CuAg3In2 (P1)

This crystal was built from Ag2In (C2/c; itself a constructed crystal) by replacing 25% of the Ag by Cu in an ordered pattern.

How was it computed?
Structure relaxed by r2SCAN in a DFT program. Relaxed separately: PBEsol and the machine-learned potential PET-OMat-S.

Computing times, on virtual CPUs of a shared AMD EPYC server
Method | k-points | One run
r2SCAN | 9×9×7 | 5.2 min on 1 CPU
PBEsol | 9×9×7 | 3.2 min on 1 CPU
r2SCAN+rVV10 | 9×9×7 | 2.4 min on 1 CPU
PET-OMat-S | n/a | under 1 s on 1 CPU
One run is the wall time to compute the 6-atom cell from scratch, at fixed geometry with those k-points, plus any analysis of its bands, orbitals and charges, which differs between methods.

The density of states is a broadened average over interpolated bands, and can be 20% or more from the value at the Fermi level itself.

Where are the atoms?
data_CuAg3In2
_symmetry_space_group_name_H-M 'P1'
_symmetry_Int_Tables_number 1
_cell_length_a 5.044
_cell_length_b 5.149
_cell_length_c 5.553
_cell_angle_alpha 92.1
_cell_angle_beta 115.7
_cell_angle_gamma 119.27
loop_
_atom_site_label
_atom_site_fract_x
_atom_site_fract_y
_atom_site_fract_z
Cu1 0.4979 0.0806 0.7524
Ag1 0.5019 0.9269 0.2386
Ag2 0.8195 0.753 0.7412
Ag3 0.1748 0.2449 0.2613
In1 0.1463 0.3999 0.7564
In2 0.8596 0.5948 0.2501

What does the calculation predict?
Property | Method and value
Formation energy (eV/atom) | r2SCAN gives 0.014, PBEsol gives −0.003, PET-OMat-S gives 0.009
Volume per atom (Å³) | r2SCAN gives 17.93, PBEsol gives 17.41, PET-OMat-S gives 18.55
Bulk modulus (GPa) | PBEsol gives 100, PET-OMat-S gives 75
Density of states within 0.4 eV of E_F (states/eV per atom) | r2SCAN gives 0.27, PBEsol gives 0.28
Shear modulus (GPa) | PBEsol gives 27, PET-OMat-S gives 17

It has no band gap in r2SCAN.

What is known of its stability?
At 0 K, r2SCAN finds no imaginary vibration at the zone centre. Its r2SCAN energy of mixing from Ag2In and Cu2In in the C2/c structure is +36 meV/atom.